Relaxed structures from a DFT study of an adlayer of atomic O on Co/Si-terminated CoSi2(110)

They can include metastable forms and reference structures, such as a clean host or a free molecule. Learned potentials proposed many of the starting structures, and made any amorphous part.

A slab (Co30O12Si60), relaxed in rev-vdW-DF2 with the first 54 atoms held:
102
Lattice="11.3475 0 0 -3.7825 10.6985 0 0 0 22.5" pbc="T T F"
Co 0 0 6
Si 6.935 0.446 6
Si 9.456 1.337 6
Co 5.043 1.783 6
Si 0.63 2.229 6
Si 3.152 3.12 6
Co -1.261 3.566 6
Si 5.674 4.012 6
Si 8.195 4.904 6
Co 3.783 5.349 6
Si -0.63 5.795 6
Si 1.891 6.687 6
Co -2.522 7.132 6
Si 4.413 7.578 6
Si 6.935 8.47 6
Co 2.522 8.915 6
Si -1.891 9.361 6
Si 0.63 10.253 6
Si 1.261 0.446 7.891
Co 8.195 0.892 7.891
Si 3.783 1.337 7.891
Si 6.304 2.229 7.891
Co 1.891 2.675 7.891
Si 8.826 3.12 7.891
Si 0 4.012 7.891
Co 6.935 4.458 7.891
Si 2.522 4.904 7.891
Si 5.043 5.795 7.891
Co 0.63 6.241 7.891
Si 7.565 6.687 7.891
Si -1.261 7.578 7.891
Co 5.674 8.024 7.891
Si 1.261 8.47 7.891
Si 3.782 9.361 7.891
Co -0.63 9.807 7.891
Si 6.304 10.253 7.891
Co 0 0 9.783
Si 6.935 0.446 9.783
Si 9.456 1.337 9.783
Co 5.043 1.783 9.783
Si 0.63 2.229 9.783
Si 3.152 3.12 9.783
Co -1.261 3.566 9.783
Si 5.674 4.012 9.783
Si 8.195 4.904 9.783
Co 3.783 5.349 9.783
Si -0.63 5.795 9.783
Si 1.891 6.687 9.783
Co -2.522 7.132 9.783
Si 4.413 7.578 9.783
Si 6.935 8.47 9.783
Co 2.522 8.915 9.783
Si -1.891 9.361 9.783
Si 0.63 10.253 9.783
Si 1.384 0.444 11.477
Si 2.479 4.827 11.549
Si 1.177 8.495 11.522
Si 6.336 2.267 11.605
Si 8.764 3.117 11.628
Co 6.869 4.527 11.627
Si 3.775 9.322 11.646
Si 6.226 10.316 11.56
Si 3.816 1.3 11.675
Si -0.029 3.998 11.68
Si 5.026 5.9 11.666
Si 7.574 6.692 11.694
Si -1.242 7.491 11.692
Co 1.881 2.645 11.815
Co 5.787 8.141 11.764
Co -0.664 9.743 11.836
Co 0.743 6.253 11.893
Co 8.142 0.878 11.981
Co -0.019 0.84 13.113
Co 2.534 8.301 13.24
Co 5.213 1.732 13.423
Co 3.134 5.864 13.38
Co 10.01 3.313 13.527
Si 5.742 3.927 13.521
Si 8.177 4.824 13.51
Si -0.816 5.488 13.534
Co 8.852 6.981 13.527
Si 4.536 7.513 13.585
Si 3.346 2.949 13.715
Si -2.204 10.067 13.651
Si 6.561 8.949 13.821
Si 2.982 10.373 13.802
Si 0.833 2.669 13.874
Si 0.229 9.666 13.955
O 4.195 4.394 14.166
Si 1.237 6.662 14.225
O 8.193 8.716 14.176
Si 8.9 0.947 14.251
O 5.204 0.085 14.41
O 6.408 10.532 14.451
O 6.932 4.413 14.596
O 0.828 8.258 14.637
O 5.635 7.958 14.784
O 9.16 2.374 14.926
O 2.134 2.904 14.891
O -1.077 10.181 14.866
O 0.035 5.782 14.975
O 7.711 0.122 15.072

A slab (Co30O12Si60), relaxed in rev-vdW-DF2 with the first 54 atoms held:
102
Lattice="11.3475 0 0 -3.7825 10.6985 0 0 0 22.5" pbc="T T F"
Co 0 0 6
Si 6.935 0.446 6
Si 9.456 1.337 6
Co 5.043 1.783 6
Si 0.63 2.229 6
Si 3.152 3.12 6
Co -1.261 3.566 6
Si 5.674 4.012 6
Si 8.195 4.904 6
Co 3.783 5.349 6
Si -0.63 5.795 6
Si 1.891 6.687 6
Co -2.522 7.132 6
Si 4.413 7.578 6
Si 6.935 8.47 6
Co 2.522 8.915 6
Si -1.891 9.361 6
Si 0.63 10.253 6
Si 1.261 0.446 7.891
Co 8.195 0.892 7.891
Si 3.783 1.337 7.891
Si 6.304 2.229 7.891
Co 1.891 2.675 7.891
Si 8.826 3.12 7.891
Si 0 4.012 7.891
Co 6.935 4.458 7.891
Si 2.522 4.904 7.891
Si 5.043 5.795 7.891
Co 0.63 6.241 7.891
Si 7.565 6.687 7.891
Si -1.261 7.578 7.891
Co 5.674 8.024 7.891
Si 1.261 8.47 7.891
Si 3.782 9.361 7.891
Co -0.63 9.807 7.891
Si 6.304 10.253 7.891
Co 0 0 9.783
Si 6.935 0.446 9.783
Si 9.456 1.337 9.783
Co 5.043 1.783 9.783
Si 0.63 2.229 9.783
Si 3.152 3.12 9.783
Co -1.261 3.566 9.783
Si 5.674 4.012 9.783
Si 8.195 4.904 9.783
Co 3.783 5.349 9.783
Si -0.63 5.795 9.783
Si 1.891 6.687 9.783
Co -2.522 7.132 9.783
Si 4.413 7.578 9.783
Si 6.935 8.47 9.783
Co 2.522 8.915 9.783
Si -1.891 9.361 9.783
Si 0.63 10.253 9.783
Si 3.724 1.336 11.491
Si 8.673 3.014 11.467
Si 7.366 6.613 11.506
Si 6.305 2.189 11.563
Si 0.175 3.967 11.6
Si -1.142 7.658 11.562
Co 5.591 8.003 11.607
Si 1.288 0.418 11.694
Si 2.525 4.962 11.689
Si 4.993 5.755 11.741
Co 0.591 6.218 11.658
Si 1.319 8.447 11.725
Si 3.748 9.389 11.691
Co -0.523 9.849 11.747
Si 6.273 10.193 11.668
Co 8.189 0.875 11.832
Co 1.992 2.713 11.848
Co 6.897 4.385 11.792
Co 9.703 4.539 12.743
Co 5.155 0.856 13.131
Co 8.785 6.839 13.103
Si -2.059 9.079 13.44
Si 6.992 8.232 13.479
Co 7.54 10.494 13.482
Si 9.682 2.4 13.588
Co 3.658 5.419 13.584
Si 1.874 6.856 13.561
Si 4.386 7.561 13.552
Si 3.619 2.351 13.684
Co 2.562 9.061 13.669
Si 6.219 3.62 13.899
Si 0.385 9.749 13.882
Si 1.176 2.672 13.958
Si 7.635 0.89 14.099
O -0.186 1.661 14.055
O 4.53 3.727 14.224
O 6.312 1.953 14.386
Si -0.333 5.177 14.539
Si 8.482 5.228 14.582
O 5.729 7.855 14.555
O 0.663 6.508 14.675
O -0.962 9.246 14.733
O 2.452 2.027 14.825
O 3.624 10.151 14.78
O 8.782 1.849 14.853
O 0.714 3.952 14.885
O 7.098 4.45 15.061
O -1.593 5.216 15.671

A slab (Co30O12Si60), relaxed in rev-vdW-DF2 with the first 54 atoms held:
102
Lattice="11.3475 0 0 -3.7825 10.6985 0 0 0 22.5" pbc="T T F"
Co 0 0 6
Si 6.935 0.446 6
Si 9.456 1.337 6
Co 5.043 1.783 6
Si 0.63 2.229 6
Si 3.152 3.12 6
Co -1.261 3.566 6
Si 5.674 4.012 6
Si 8.195 4.904 6
Co 3.783 5.349 6
Si -0.63 5.795 6
Si 1.891 6.687 6
Co -2.522 7.132 6
Si 4.413 7.578 6
Si 6.935 8.47 6
Co 2.522 8.915 6
Si -1.891 9.361 6
Si 0.63 10.253 6
Si 1.261 0.446 7.891
Co 8.195 0.892 7.891
Si 3.783 1.337 7.891
Si 6.304 2.229 7.891
Co 1.891 2.675 7.891
Si 8.826 3.12 7.891
Si 0 4.012 7.891
Co 6.935 4.458 7.891
Si 2.522 4.904 7.891
Si 5.043 5.795 7.891
Co 0.63 6.241 7.891
Si 7.565 6.687 7.891
Si -1.261 7.578 7.891
Co 5.674 8.024 7.891
Si 1.261 8.47 7.891
Si 3.782 9.361 7.891
Co -0.63 9.807 7.891
Si 6.304 10.253 7.891
Co 0 0 9.783
Si 6.935 0.446 9.783
Si 9.456 1.337 9.783
Co 5.043 1.783 9.783
Si 0.63 2.229 9.783
Si 3.152 3.12 9.783
Co -1.261 3.566 9.783
Si 5.674 4.012 9.783
Si 8.195 4.904 9.783
Co 3.783 5.349 9.783
Si -0.63 5.795 9.783
Si 1.891 6.687 9.783
Co -2.522 7.132 9.783
Si 4.413 7.578 9.783
Si 6.935 8.47 9.783
Co 2.522 8.915 9.783
Si -1.891 9.361 9.783
Si 0.63 10.253 9.783
Si 6.125 10.214 11.439
Si 1.269 0.464 11.587
Si 6.321 2.227 11.627
Si 8.784 3.093 11.631
Co 6.888 4.471 11.64
Si 2.489 4.846 11.564
Si 1.139 8.546 11.558
Si 3.772 9.285 11.632
Si 3.804 1.304 11.681
Co 1.922 2.651 11.726
Si -0.01 4 11.693
Si 5.033 5.834 11.661
Si 7.583 6.651 11.687
Si -1.25 7.515 11.699
Co 5.776 8.02 11.661
Co 0.748 6.283 11.88
Co 8.131 0.863 11.989
Co -0.729 9.799 11.987
Co 10.602 0.626 13.143
Co 2.554 8.303 13.233
Co 5.162 1.738 13.449
Co 3.23 5.885 13.377
Co 10.015 3.346 13.512
Si 8.174 4.86 13.52
Si -0.818 5.54 13.508
Co 8.836 7.027 13.519
Si 5.734 3.932 13.554
Si 4.585 7.599 13.565
Si 6.651 9.076 13.57
Si 0.802 2.333 13.748
Si 3.286 3.039 13.653
Si 3.066 10.369 13.821
Si -2.074 10.092 13.93
Si 0.359 9.581 14.048
O 4.202 4.396 14.232
Si 1.321 6.572 14.238
O 8.208 8.79 14.199
Si 8.853 1.168 14.307
O 5.289 0.075 14.449
O 0.811 0.727 14.443
O 6.913 4.496 14.603
O 2.013 2.984 14.729
O 1.011 8.178 14.691
O 5.64 8.314 14.666
O 0.051 5.752 14.945
O 9.026 2.603 14.995
O 7.818 0.143 15.093
O -0.901 9.932 15.075

A slab (Co30O12Si60), relaxed in rev-vdW-DF2 with the first 54 atoms held:
102
Lattice="11.3475 0 0 -3.7825 10.6985 0 0 0 22.5" pbc="T T F"
Co 0 0 6
Si 6.935 0.446 6
Si 9.456 1.337 6
Co 5.043 1.783 6
Si 0.63 2.229 6
Si 3.152 3.12 6
Co -1.261 3.566 6
Si 5.674 4.012 6
Si 8.195 4.904 6
Co 3.783 5.349 6
Si -0.63 5.795 6
Si 1.891 6.687 6
Co -2.522 7.132 6
Si 4.413 7.578 6
Si 6.935 8.47 6
Co 2.522 8.915 6
Si -1.891 9.361 6
Si 0.63 10.253 6
Si 1.261 0.446 7.891
Co 8.195 0.892 7.891
Si 3.783 1.337 7.891
Si 6.304 2.229 7.891
Co 1.891 2.675 7.891
Si 8.826 3.12 7.891
Si 0 4.012 7.891
Co 6.935 4.458 7.891
Si 2.522 4.904 7.891
Si 5.043 5.795 7.891
Co 0.63 6.241 7.891
Si 7.565 6.687 7.891
Si -1.261 7.578 7.891
Co 5.674 8.024 7.891
Si 1.261 8.47 7.891
Si 3.782 9.361 7.891
Co -0.63 9.807 7.891
Si 6.304 10.253 7.891
Co 0 0 9.783
Si 6.935 0.446 9.783
Si 9.456 1.337 9.783
Co 5.043 1.783 9.783
Si 0.63 2.229 9.783
Si 3.152 3.12 9.783
Co -1.261 3.566 9.783
Si 5.674 4.012 9.783
Si 8.195 4.904 9.783
Co 3.783 5.349 9.783
Si -0.63 5.795 9.783
Si 1.891 6.687 9.783
Co -2.522 7.132 9.783
Si 4.413 7.578 9.783
Si 6.935 8.47 9.783
Co 2.522 8.915 9.783
Si -1.891 9.361 9.783
Si 0.63 10.253 9.783
Si 3.641 1.293 11.542
Si 6.378 2.282 11.545
Si 8.76 3.094 11.534
Si 3.941 9.432 11.496
Si 1.278 0.393 11.637
Co 1.847 2.646 11.624
Si 7.546 6.68 11.608
Si 6.308 10.323 11.577
Si -0.076 3.88 11.69
Co 6.929 4.519 11.692
Si 2.448 4.827 11.703
Si 4.94 5.631 11.732
Si 1.156 8.211 11.691
Co 5.791 8.155 11.749
Co -0.531 9.765 11.659
Co 8.177 0.91 11.8
Si -1.398 7.568 11.84
Co 0.475 6.105 11.927
O 4.561 6.968 12.806
Co 2.24 9.715 12.904
Co 5.178 1.387 13.129
Co 9.929 2.682 13.379
Co 7.5 10.616 13.412
Si 3.272 2.816 13.535
Si 5.596 3.63 13.501
Co 7.956 7.872 13.473
Si -1.919 9.509 13.483
Si 0.735 2.027 13.579
Co 3.776 4.974 13.596
Si 8.127 4.25 13.674
Si 3.501 7.972 13.754
Si -0.754 4.75 13.899
Si 1.068 6.511 14.109
O 9.102 5.501 14.255
O 2.734 6.581 14.421
Si 6.213 8.796 14.499
Si 9.114 1.121 14.63
O 2.047 2.307 14.598
Si 0.697 9.403 14.636
O 6.821 3.919 14.66
O -0.874 9.939 14.691
Si 6.286 0.387 14.761
O 4.651 8.418 14.875
O 0.429 5.218 14.953
O 0.523 7.811 14.967
O 6.251 10.433 15.022
O 7.707 0.824 15.455
O 1.555 10.23 15.827

A slab (Co30O15Si60), relaxed in rev-vdW-DF2 with the first 54 atoms held:
105
Lattice="11.3475 0 0 -3.7825 10.6985 0 0 0 22.5" pbc="T T F"
Co 0 0 6
Si 6.935 0.446 6
Si 9.456 1.337 6
Co 5.043 1.783 6
Si 0.63 2.229 6
Si 3.152 3.12 6
Co -1.261 3.566 6
Si 5.674 4.012 6
Si 8.195 4.904 6
Co 3.783 5.349 6
Si -0.63 5.795 6
Si 1.891 6.687 6
Co -2.522 7.132 6
Si 4.413 7.578 6
Si 6.935 8.47 6
Co 2.522 8.915 6
Si -1.891 9.361 6
Si 0.63 10.253 6
Si 1.261 0.446 7.891
Co 8.195 0.892 7.891
Si 3.783 1.337 7.891
Si 6.304 2.229 7.891
Co 1.891 2.675 7.891
Si 8.826 3.12 7.891
Si 0 4.012 7.891
Co 6.935 4.458 7.891
Si 2.522 4.904 7.891
Si 5.043 5.795 7.891
Co 0.63 6.241 7.891
Si 7.565 6.687 7.891
Si -1.261 7.578 7.891
Co 5.674 8.024 7.891
Si 1.261 8.47 7.891
Si 3.782 9.361 7.891
Co -0.63 9.807 7.891
Si 6.304 10.253 7.891
Co 0 0 9.783
Si 6.935 0.446 9.783
Si 9.456 1.337 9.783
Co 5.043 1.783 9.783
Si 0.63 2.229 9.783
Si 3.152 3.12 9.783
Co -1.261 3.566 9.783
Si 5.674 4.012 9.783
Si 8.195 4.904 9.783
Co 3.783 5.349 9.783
Si -0.63 5.795 9.783
Si 1.891 6.687 9.783
Co -2.522 7.132 9.783
Si 4.413 7.578 9.783
Si 6.935 8.47 9.783
Co 2.522 8.915 9.783
Si -1.891 9.361 9.783
Si 0.63 10.253 9.783
Si -1.12 7.635 11.444
Si 5.373 5.774 11.475
Si 3.866 9.417 11.48
Si 6.347 2.337 11.597
Si 8.948 3.075 11.636
Si 0.043 4.057 11.552
Si 2.403 4.783 11.565
Co 5.558 8.024 11.627
Si 1.245 8.577 11.624
Si 6.246 10.274 11.64
Si 1.254 0.364 11.683
Si 3.772 1.265 11.715
Co 8.094 0.94 11.757
Co 0.692 6.311 11.797
Co 1.857 2.603 11.876
Co 7.186 4.516 11.851
Si 8.044 6.586 11.932
Co -0.668 9.729 12.232
Co 3.604 6.189 12.771
O 7.087 7.658 12.84
Co 2.936 8.367 13.139
Co -0.579 2.969 13.334
Co 11.075 0.266 13.423
Co 5.246 1.735 13.391
Co -1.503 7.231 13.496
Si 3.443 3.033 13.56
Si 5.823 3.931 13.569
Si 3.38 10.491 13.668
Si 9.128 1.371 13.755
O 4.247 4.546 13.843
Si -0.216 5.169 13.83
Si 8.31 4.357 13.931
Si 7.073 8.82 14.048
Si 0.705 9.567 14.128
Si 1.16 2.165 14.288
Si -1.753 9.896 14.29
O 5.641 0.098 14.41
O -1.846 5.482 14.44
O 9.016 2.92 14.51
Si 4.448 7.533 14.537
Si 2.135 6.658 14.609
O 1.452 8.195 14.707
O -2.714 8.542 14.697
O 8.258 0.368 14.795
O 1.204 0.564 14.849
O 6.867 4.418 14.8
O 2.548 2.806 14.95
O 0.927 5.605 14.997
O 5.889 8.127 15.039
O -0.441 9.834 15.298
O 3.457 6.823 15.686

A slab (Co30O15Si60), relaxed in rev-vdW-DF2 with the first 54 atoms held:
105
Lattice="11.3475 0 0 -3.7825 10.6985 0 0 0 22.5" pbc="T T F"
Co 0 0 6
Si 6.935 0.446 6
Si 9.456 1.337 6
Co 5.043 1.783 6
Si 0.63 2.229 6
Si 3.152 3.12 6
Co -1.261 3.566 6
Si 5.674 4.012 6
Si 8.195 4.904 6
Co 3.783 5.349 6
Si -0.63 5.795 6
Si 1.891 6.687 6
Co -2.522 7.132 6
Si 4.413 7.578 6
Si 6.935 8.47 6
Co 2.522 8.915 6
Si -1.891 9.361 6
Si 0.63 10.253 6
Si 1.261 0.446 7.891
Co 8.195 0.892 7.891
Si 3.783 1.337 7.891
Si 6.304 2.229 7.891
Co 1.891 2.675 7.891
Si 8.826 3.12 7.891
Si 0 4.012 7.891
Co 6.935 4.458 7.891
Si 2.522 4.904 7.891
Si 5.043 5.795 7.891
Co 0.63 6.241 7.891
Si 7.565 6.687 7.891
Si -1.261 7.578 7.891
Co 5.674 8.024 7.891
Si 1.261 8.47 7.891
Si 3.782 9.361 7.891
Co -0.63 9.807 7.891
Si 6.304 10.253 7.891
Co 0 0 9.783
Si 6.935 0.446 9.783
Si 9.456 1.337 9.783
Co 5.043 1.783 9.783
Si 0.63 2.229 9.783
Si 3.152 3.12 9.783
Co -1.261 3.566 9.783
Si 5.674 4.012 9.783
Si 8.195 4.904 9.783
Co 3.783 5.349 9.783
Si -0.63 5.795 9.783
Si 1.891 6.687 9.783
Co -2.522 7.132 9.783
Si 4.413 7.578 9.783
Si 6.935 8.47 9.783
Co 2.522 8.915 9.783
Si -1.891 9.361 9.783
Si 0.63 10.253 9.783
Si 5.247 5.726 11.475
Si -1.208 7.618 11.464
Si 3.877 9.42 11.477
Si 6.254 10.157 11.546
Si 0.011 4.077 11.581
Si 2.412 4.875 11.59
Co 5.542 7.957 11.648
Si 1.25 8.548 11.604
Si 1.272 0.37 11.68
Si 3.755 1.387 11.749
Si 6.379 2.284 11.676
Si 8.979 3.099 11.673
Si 7.637 6.653 11.653
Co 8.243 0.915 11.827
Co 7.146 4.478 11.777
Co 0.623 6.33 11.831
Co 1.762 2.635 11.918
Co -0.638 9.759 12.104
O 7.091 7.607 12.939
Co 3.782 5.833 13.147
Co 3.04 8.247 13.11
Co 10.879 0.394 13.28
Co -0.712 3.144 13.424
Si 3.382 3.509 13.433
Co 5.118 2.061 13.482
Si 5.588 4.416 13.537
Co -1.417 7.464 13.544
Si 3.416 10.474 13.63
Si -0.29 5.397 13.842
Si 8.983 1.513 13.933
Si 8.156 4.543 13.866
Si 7.02 8.913 14
Si 0.696 9.642 13.989
O 5.612 0.22 14.084
Si -1.752 10.028 14.145
O -1.953 5.661 14.327
Si 1.322 2.317 14.373
O 8.756 3.094 14.52
Si 4.511 7.416 14.646
O 1.534 8.341 14.626
O -2.734 8.726 14.613
O 1.163 0.674 14.66
O 6.737 4.798 14.731
Si 2.133 6.747 14.719
O 8.088 0.458 14.886
O 2.802 2.891 14.889
O 0.824 5.802 15.047
O 0.145 3.092 15.141
O 5.872 8.245 15.059
O -0.428 10.015 15.151
O 3.398 6.997 15.844

A slab (Co30O15Si60), relaxed in rev-vdW-DF2 with the first 54 atoms held:
105
Lattice="11.3475 0 0 -3.7825 10.6985 0 0 0 22.5" pbc="T T F"
Co 0 0 6
Si 6.935 0.446 6
Si 9.456 1.337 6
Co 5.043 1.783 6
Si 0.63 2.229 6
Si 3.152 3.12 6
Co -1.261 3.566 6
Si 5.674 4.012 6
Si 8.195 4.904 6
Co 3.783 5.349 6
Si -0.63 5.795 6
Si 1.891 6.687 6
Co -2.522 7.132 6
Si 4.413 7.578 6
Si 6.935 8.47 6
Co 2.522 8.915 6
Si -1.891 9.361 6
Si 0.63 10.253 6
Si 1.261 0.446 7.891
Co 8.195 0.892 7.891
Si 3.783 1.337 7.891
Si 6.304 2.229 7.891
Co 1.891 2.675 7.891
Si 8.826 3.12 7.891
Si 0 4.012 7.891
Co 6.935 4.458 7.891
Si 2.522 4.904 7.891
Si 5.043 5.795 7.891
Co 0.63 6.241 7.891
Si 7.565 6.687 7.891
Si -1.261 7.578 7.891
Co 5.674 8.024 7.891
Si 1.261 8.47 7.891
Si 3.782 9.361 7.891
Co -0.63 9.807 7.891
Si 6.304 10.253 7.891
Co 0 0 9.783
Si 6.935 0.446 9.783
Si 9.456 1.337 9.783
Co 5.043 1.783 9.783
Si 0.63 2.229 9.783
Si 3.152 3.12 9.783
Co -1.261 3.566 9.783
Si 5.674 4.012 9.783
Si 8.195 4.904 9.783
Co 3.783 5.349 9.783
Si -0.63 5.795 9.783
Si 1.891 6.687 9.783
Co -2.522 7.132 9.783
Si 4.413 7.578 9.783
Si 6.935 8.47 9.783
Co 2.522 8.915 9.783
Si -1.891 9.361 9.783
Si 0.63 10.253 9.783
Si 6.36 2.365 11.544
Si 8.793 3.12 11.513
Si 5.289 5.825 11.478
Si -1.112 7.596 11.456
Si 3.851 9.424 11.509
Si 1.31 0.329 11.629
Si -0.02 4.016 11.625
Si 2.424 4.784 11.617
Co 5.567 8.068 11.629
Si 1.246 8.508 11.62
Si 6.251 10.304 11.638
Si 3.789 1.248 11.722
Co 7.112 4.611 11.735
Co 8.116 0.956 11.875
Co 1.845 2.583 11.887
Co 0.661 6.203 12.032
Si 8.036 6.621 11.962
Co -0.645 9.706 12.196
Co 3.612 6.184 12.903
O 7.088 7.704 12.861
Co 10.113 2.759 13.217
Co 2.882 8.335 13.155
Co 5.332 1.75 13.338
Co 11.179 0.302 13.387
Si 5.982 3.917 13.525
Co -1.464 7.284 13.516
Si 3.579 3.086 13.564
Si 8.563 4.356 13.685
Si 3.27 10.465 13.683
Si 9.185 0.941 13.933
O 4.437 4.556 13.927
Si 7.094 8.892 14.044
Si 1.24 2.35 14.12
Si -0.027 5.171 14.085
Si 0.603 9.616 14.138
Si -1.846 10.042 14.249
O 5.547 0.139 14.394
O -1.693 5.477 14.447
O 0.078 3.502 14.572
Si 4.46 7.617 14.576
O 7.202 4.143 14.673
O -2.716 8.636 14.721
O 1.181 0.794 14.815
Si 2.153 6.797 14.785
O 1.414 8.308 14.77
O 8.123 0.149 14.933
O 2.607 2.928 14.889
O 5.902 8.237 15.04
O 0.968 5.785 15.286
O -0.541 9.982 15.272
O 3.494 7.023 15.809

A slab (Co30O15Si60), relaxed in rev-vdW-DF2 with the first 54 atoms held:
105
Lattice="11.3475 0 0 -3.7825 10.6985 0 0 0 22.5" pbc="T T F"
Co 0 0 6
Si 6.935 0.446 6
Si 9.456 1.337 6
Co 5.043 1.783 6
Si 0.63 2.229 6
Si 3.152 3.12 6
Co -1.261 3.566 6
Si 5.674 4.012 6
Si 8.195 4.904 6
Co 3.783 5.349 6
Si -0.63 5.795 6
Si 1.891 6.687 6
Co -2.522 7.132 6
Si 4.413 7.578 6
Si 6.935 8.47 6
Co 2.522 8.915 6
Si -1.891 9.361 6
Si 0.63 10.253 6
Si 1.261 0.446 7.891
Co 8.195 0.892 7.891
Si 3.783 1.337 7.891
Si 6.304 2.229 7.891
Co 1.891 2.675 7.891
Si 8.826 3.12 7.891
Si 0 4.012 7.891
Co 6.935 4.458 7.891
Si 2.522 4.904 7.891
Si 5.043 5.795 7.891
Co 0.63 6.241 7.891
Si 7.565 6.687 7.891
Si -1.261 7.578 7.891
Co 5.674 8.024 7.891
Si 1.261 8.47 7.891
Si 3.782 9.361 7.891
Co -0.63 9.807 7.891
Si 6.304 10.253 7.891
Co 0 0 9.783
Si 6.935 0.446 9.783
Si 9.456 1.337 9.783
Co 5.043 1.783 9.783
Si 0.63 2.229 9.783
Si 3.152 3.12 9.783
Co -1.261 3.566 9.783
Si 5.674 4.012 9.783
Si 8.195 4.904 9.783
Co 3.783 5.349 9.783
Si -0.63 5.795 9.783
Si 1.891 6.687 9.783
Co -2.522 7.132 9.783
Si 4.413 7.578 9.783
Si 6.935 8.47 9.783
Co 2.522 8.915 9.783
Si -1.891 9.361 9.783
Si 0.63 10.253 9.783
Si -1.183 7.644 11.427
Si 0.122 4.102 11.504
Si 5.182 5.723 11.513
Si 3.875 9.404 11.528
Si 1.243 0.474 11.637
Si 6.349 2.311 11.561
Si 8.936 3.078 11.604
Si 7.613 6.63 11.587
Si 1.425 8.416 11.631
Si 3.765 1.393 11.678
Si 2.577 4.966 11.739
Si 6.266 10.256 11.656
Co 8.09 0.923 11.791
Co 7.115 4.474 11.817
Co 0.606 6.351 11.836
Co 5.536 7.946 11.803
Co 1.907 2.716 11.927
Co -0.743 9.847 11.93
O 1.071 9.646 12.792
O 7.278 7.559 12.944
Co -0.487 2.983 13.275
Co 11.198 0.255 13.39
Co 5.357 1.618 13.365
Co 4.036 5.992 13.369
Co 3.429 8.352 13.397
Co -1.241 7.384 13.499
Si 9.272 1.474 13.653
Si 3.525 2.905 13.697
Si 5.923 3.814 13.672
Si -0.216 5.159 13.742
Si 8.37 4.422 13.847
Si 1.876 6.604 13.76
Si 3.729 10.498 13.853
Si 7.418 8.833 14.011
Si -1.48 9.932 14.124
O 4.391 4.3 14.222
Si 1.22 2.14 14.254
O -1.81 5.584 14.291
O 9.148 3.018 14.433
Si 5.033 7.573 14.509
Si 1.242 9.589 14.457
O -2.38 8.573 14.646
O 6.044 0.167 14.731
O 1.377 0.51 14.737
O 1.841 8.096 14.735
O 8.7 0.436 14.848
O 7.003 4.406 14.815
O 0.989 5.613 14.808
O 2.56 2.727 15.042
O 6.349 8.29 15.173
O -0.17 9.888 15.164

A slab (Co30O18Si60), relaxed in rev-vdW-DF2 with the first 54 atoms held:
108
Lattice="11.3475 0 0 -3.7825 10.6985 0 0 0 22.5" pbc="T T F"
Co 0 0 6
Si 6.935 0.446 6
Si 9.456 1.337 6
Co 5.043 1.783 6
Si 0.63 2.229 6
Si 3.152 3.12 6
Co -1.261 3.566 6
Si 5.674 4.012 6
Si 8.195 4.904 6
Co 3.783 5.349 6
Si -0.63 5.795 6
Si 1.891 6.687 6
Co -2.522 7.132 6
Si 4.413 7.578 6
Si 6.935 8.47 6
Co 2.522 8.915 6
Si -1.891 9.361 6
Si 0.63 10.253 6
Si 1.261 0.446 7.891
Co 8.195 0.892 7.891
Si 3.783 1.337 7.891
Si 6.304 2.229 7.891
Co 1.891 2.675 7.891
Si 8.826 3.12 7.891
Si 0 4.012 7.891
Co 6.935 4.458 7.891
Si 2.522 4.904 7.891
Si 5.043 5.795 7.891
Co 0.63 6.241 7.891
Si 7.565 6.687 7.891
Si -1.261 7.578 7.891
Co 5.674 8.024 7.891
Si 1.261 8.47 7.891
Si 3.782 9.361 7.891
Co -0.63 9.807 7.891
Si 6.304 10.253 7.891
Co 0 0 9.783
Si 6.935 0.446 9.783
Si 9.456 1.337 9.783
Co 5.043 1.783 9.783
Si 0.63 2.229 9.783
Si 3.152 3.12 9.783
Co -1.261 3.566 9.783
Si 5.674 4.012 9.783
Si 8.195 4.904 9.783
Co 3.783 5.349 9.783
Si -0.63 5.795 9.783
Si 1.891 6.687 9.783
Co -2.522 7.132 9.783
Si 4.413 7.578 9.783
Si 6.935 8.47 9.783
Co 2.522 8.915 9.783
Si -1.891 9.361 9.783
Si 0.63 10.253 9.783
Si 1.069 8.432 11.4
Si 0.073 4.049 11.528
Si 5.124 5.79 11.513
Si 7.524 6.59 11.507
Si 2.504 4.903 11.632
Si 3.777 9.399 11.589
Si 6.225 10.275 11.591
Si 3.687 1.368 11.661
Si 6.294 2.207 11.713
Si 8.931 3.136 11.656
Co 0.634 6.241 11.711
Si -1.295 7.519 11.706
Co 5.59 8.017 11.71
Co -0.644 9.809 11.679
Si 1.087 0.54 11.785
Co 6.985 4.411 11.776
Co 8.161 0.894 11.966
Co 1.815 2.648 12.146
Co 2.474 8.017 13.008
O -2.239 10.021 12.97
Co -0.762 3.237 13.336
Co 3.742 6.018 13.296
Co 8.463 7.279 13.319
O 6.854 8.232 13.305
Co 10.52 0.813 13.423
Co 4.976 1.657 13.434
Si -0.361 5.444 13.634
Si 0.75 9.32 13.569
Si 5.579 4.82 13.69
Si 3.119 3.919 13.818
Si 8.104 4.686 13.774
Si 3.368 10.525 13.909
Si 8.631 1.795 13.981
O 4.743 3.37 14.113
O -1.986 5.806 14.112
O 1.678 10.653 14.088
Si 1.48 2.094 14.422
O 8.757 3.342 14.571
O 3.727 9.074 14.582
Si -1.866 9.856 14.604
Si 2.044 6.547 14.694
O -0.41 9.12 14.734
O -0.109 2.163 14.771
O 6.816 5.118 14.765
Si 6.756 8.868 14.838
O 6.309 10.387 14.852
O 7.606 1.012 15.001
O 0.557 5.924 14.972
Si 4.264 7.525 14.986
O 2.036 0.687 15.131
O 2.319 3.338 15.156
O -2.962 8.819 15.268
O 5.738 7.855 15.663
O 2.973 7.029 15.994
